Relaxed point defects in CuMg2GaSe4 (I-4)

Each is one defect in a periodic cell, named by the atoms that it adds and removes. Nearby atoms may have rearranged, and its site needn't be the most stable one. Unless it was free, the lattice is the bulk crystal's, which may come from another functional.

Ga in place of one Mg atom (Cu16Ga17Mg31Se64, charge +1), relaxed in r2SCAN:
128
Lattice="0 -11.5588 -11.5006 -11.5588 0 -11.5006 11.5588 0 -11.5006" pbc="T T T"
Se -1.51 -10.173 -30.112
Ga 0.003 -11.555 -28.756
Cu -2.878 -8.674 -28.752
Cu 2.871 -8.67 -28.761
Se 1.378 -10.043 -27.391
Se -4.355 -9.987 -27.336
Se -1.444 -7.33 -27.336
Mg -2.911 -11.528 -25.888
Ga -0.059 -8.659 -25.878
Se 1.32 -7.262 -24.459
Se -7.102 -10.105 -24.433
Se -1.332 -10.114 -24.435
Se 4.451 -10.107 -24.441
Se -4.454 -7.233 -24.433
Se -1.314 -4.325 -24.433
Cu 0.002 -11.555 -22.999
Cu 5.792 -11.545 -22.995
Mg -2.897 -8.664 -22.992
Mg 2.89 -8.674 -22.998
Cu 0.013 -5.786 -23.01
Se -10.118 -10.226 -21.566
Se -4.329 -10.238 -21.568
Se 1.453 -10.233 -21.572
Se -7.234 -7.101 -21.572
Se -1.451 -7.1 -21.57
Se 4.325 -7.098 -21.574
Se -4.322 -4.452 -21.57
Se 1.453 -4.446 -21.563
Se -1.434 -1.328 -21.564
Se 7.268 -10.236 -21.545
Ga -2.882 -11.552 -20.127
Ga -8.661 -11.5 -20.123
Mg -5.769 -8.655 -20.129
Mg -0.001 -8.669 -20.123
Mg 5.776 -8.67 -20.126
Mg -11.533 -8.643 -20.116
Ga -2.893 -5.781 -20.128
Ga 2.889 -5.779 -20.126
Mg -0.022 -2.91 -20.11
Ga -2.891 -0.053 -20.124
Se -7.337 -10.11 -18.667
Se -1.564 -10.12 -18.681
Se 4.209 -10.119 -18.69
Se -9.994 -7.196 -18.673
Se -4.21 -7.21 -18.675
Se 1.572 -7.214 -18.684
Se 7.361 -7.227 -18.686
Se -1.565 -4.354 -18.669
Se -7.347 -4.342 -18.678
Se 4.205 -4.326 -18.684
Se -4.22 -1.44 -18.669
Se 1.518 -1.379 -18.61
Mg -5.753 -11.556 -17.255
Mg 0.002 -11.556 -17.252
Mg 5.758 -11.553 -17.253
Cu -2.885 -8.668 -17.253
Cu 2.89 -8.67 -17.254
Mg 5.783 -5.777 -17.253
Cu -2.876 -2.877 -17.254
Mg -5.78 -5.776 -17.247
Mg -0.001 -5.799 -17.25
Cu 2.892 -2.879 -17.249
Se -1.376 -1.505 -15.89
Se -4.339 -9.985 -15.818
Se 1.438 -9.99 -15.823
Se -7.233 -7.356 -15.819
Se -1.435 -7.349 -15.814
Se 4.347 -7.346 -15.827
Se -10.12 -4.203 -15.815
Se -4.326 -4.196 -15.819
Se 1.448 -4.22 -15.836
Se 7.217 -4.207 -15.826
Se -7.216 -1.567 -15.819
Se 4.361 -1.563 -15.833
Mg 2.888 -11.554 -14.377
Ga -5.778 -8.669 -14.378
Ga 0.006 -8.672 -14.377
Ga 5.776 -8.662 -14.374
Mg -8.671 -5.771 -14.374
Mg -2.885 -5.78 -14.375
Mg 2.902 -5.787 -14.37
Mg 8.661 -5.765 -14.368
Ga -5.778 -2.883 -14.377
Ga 0.064 -2.888 -14.382
Ga 5.788 -2.891 -14.373
Mg 2.914 -0.02 -14.389
Se -1.315 -4.287 -12.963
Se -1.32 -10.105 -12.932
Se -4.457 -7.233 -12.933
Se 1.319 -7.228 -12.934
Se -7.099 -4.319 -12.931
Se 4.457 -4.319 -12.933
Se -10.234 -1.449 -12.932
Se -4.447 -1.445 -12.94
Se 1.335 -1.434 -12.937
Se 7.106 -1.449 -12.93
Cu 0.003 -11.557 -11.509
Mg -2.881 -8.667 -11.509
Mg 2.892 -8.66 -11.509
Cu -5.778 -5.778 -11.505
Cu -0.009 -5.765 -11.515
Cu 5.781 -5.777 -11.503
Mg -8.674 -2.886 -11.505
Mg -2.886 -2.879 -11.5
Mg 2.899 -2.886 -11.495
Mg 8.672 -2.893 -11.506
Cu -5.788 -0.009 -11.495
Se -1.448 -7.106 -10.068
Se -4.32 -4.456 -10.076
Se 1.452 -4.451 -10.073
Se -1.45 -1.319 -10.073
Se 4.331 -1.313 -10.069
Se -7.262 -1.318 -10.044
Ga -2.884 -5.775 -8.63
Ga 2.896 -5.771 -8.631
Mg -5.769 -2.885 -8.626
Mg 0.004 -2.882 -8.625
Mg 5.771 -2.896 -8.629
Ga 2.885 0 -8.626
Se -1.57 -4.337 -7.187
Se -4.205 -1.433 -7.189
Se 1.567 -1.432 -7.181
Mg 0.003 -5.75 -5.751
Cu -2.886 -2.884 -5.754
Cu 2.888 -2.885 -5.754
Se -1.434 -1.563 -4.322
Ga -0.002 -2.881 -2.876
Mg -2.885 0.001 -2.876

Mg in place of one Ga atom (Cu16Ga15Mg33Se64, charge -1), relaxed in r2SCAN:
128
Lattice="0 -11.5588 -11.5006 -11.5588 0 -11.5006 11.5588 0 -11.5006" pbc="T T T"
Ga -2.882 -11.557 -31.622
Mg -0.001 -8.672 -31.596
Se -1.571 -10.136 -30.17
Se 1.498 -10.059 -27.384
Se -1.501 -7.286 -27.381
Se -4.347 -9.994 -27.326
Mg 2.873 -11.553 -25.902
Mg -2.882 -11.548 -25.851
Ga -5.769 -8.671 -25.875
Mg 0 -8.673 -25.874
Ga 5.769 -8.675 -25.875
Mg -2.877 -5.792 -25.899
Ga 0.004 -2.905 -25.874
Mg 2.884 -5.798 -25.845
Se -1.388 -10.174 -24.373
Se -7.105 -10.107 -24.431
Se 4.453 -10.111 -24.43
Se -4.455 -7.237 -24.428
Se 1.388 -7.173 -24.37
Se -1.321 -4.329 -24.425
Mg -8.668 -8.675 -22.996
Mg -2.891 -8.713 -23.011
Mg 8.667 -8.669 -22.996
Mg 2.893 -8.635 -23.01
Cu -5.777 -5.785 -23.005
Cu 0.018 -5.762 -22.979
Mg -2.889 -2.9 -23.007
Mg 2.889 -2.903 -22.999
Cu 0.002 -0.004 -23
Se -10.109 -10.233 -21.564
Se -4.339 -10.245 -21.551
Se 1.462 -10.242 -21.581
Se 7.233 -10.241 -21.57
Se -7.235 -7.103 -21.57
Se -1.463 -7.104 -21.582
Se 4.34 -7.101 -21.551
Se -4.326 -4.459 -21.567
Se -1.46 -1.33 -21.574
Se 1.462 -4.44 -21.539
Ga 2.883 -11.554 -20.129
Mg -5.776 -8.669 -20.126
Mg 0 -8.672 -20.148
Mg 5.776 -8.675 -20.125
Ga -8.678 -5.787 -20.121
Ga -2.884 -5.791 -20.13
Ga 2.897 -5.779 -20.119
Mg -5.781 -2.893 -20.125
Mg -0.003 -2.889 -20.122
Mg 5.78 -2.892 -20.121
Se -7.326 -10.135 -18.71
Se -1.561 -10.124 -18.685
Se 4.216 -10.131 -18.678
Se -9.989 -7.208 -18.669
Se -4.216 -7.214 -18.678
Se 1.562 -7.221 -18.685
Se 7.326 -7.208 -18.71
Se -7.345 -4.347 -18.684
Se -1.568 -4.349 -18.682
Se 4.221 -4.346 -18.672
Se 1.571 -1.452 -18.699
Se -4.216 -1.439 -18.685
Cu -8.646 -8.69 -17.276
Cu -2.89 -8.675 -17.254
Cu 2.891 -8.67 -17.253
Cu 8.646 -8.654 -17.274
Mg 0.003 -5.78 -17.253
Cu -2.89 -2.892 -17.252
Cu 2.891 -2.891 -17.25
Mg -5.786 -5.785 -17.245
Mg 5.79 -5.783 -17.247
Mg 11.522 -5.781 -17.238
Cu -8.672 -2.898 -17.248
Cu 8.667 -2.896 -17.248
Mg -5.776 -0.002 -17.244
Mg 0.036 -0.006 -17.241
Mg 5.769 -0.003 -17.248
Se -4.345 -9.999 -15.819
Se 1.434 -9.997 -15.82
Se -7.213 -7.351 -15.824
Se -1.435 -7.347 -15.82
Se 4.345 -7.346 -15.818
Se -10.12 -4.22 -15.819
Se -4.347 -4.217 -15.82
Se 1.434 -4.217 -15.818
Se 7.211 -4.212 -15.813
Se -7.214 -1.57 -15.819
Se -1.44 -1.57 -15.823
Se 4.347 -1.574 -15.814
Ga 0 -8.672 -14.374
Mg -2.893 -5.779 -14.372
Mg 2.892 -5.779 -14.374
Ga -5.779 -2.892 -14.369
Ga -0.003 -2.882 -14.376
Ga 5.779 -2.892 -14.381
Mg -8.667 -0.006 -14.371
Mg 8.666 -0.007 -14.374
Se -1.324 -10.107 -12.929
Se -4.455 -7.238 -12.931
Se 1.324 -7.237 -12.929
Se -7.096 -4.323 -12.933
Se -1.327 -4.326 -12.93
Se 4.455 -4.325 -12.929
Se -10.232 -1.46 -12.929
Se -4.461 -1.461 -12.935
Se 1.32 -1.458 -12.927
Se 7.102 -1.46 -12.929
Cu -5.779 -5.781 -11.502
Cu -0.003 -5.782 -11.499
Mg -2.888 -2.882 -11.5
Mg 2.886 -2.886 -11.507
Cu -5.778 -0.005 -11.503
Cu -0.02 -0.024 -11.48
Cu 5.776 -0.002 -11.505
Se -1.451 -7.112 -10.063
Se -4.325 -4.45 -10.076
Se 1.458 -4.456 -10.073
Se -7.232 -1.334 -10.076
Se 4.324 -1.327 -10.067
Se -1.462 -1.347 -10.038
Ga -2.892 -5.776 -8.629
Mg 0.003 -2.898 -8.618
Ga -8.666 -0.009 -8.63
Ga -2.896 -0.007 -8.618
Se -1.572 -4.334 -7.196
Se -4.22 -1.44 -7.17
Se 1.568 -1.438 -7.179
Mg -0.003 -0.006 -5.752
Se -1.434 -1.57 -4.316
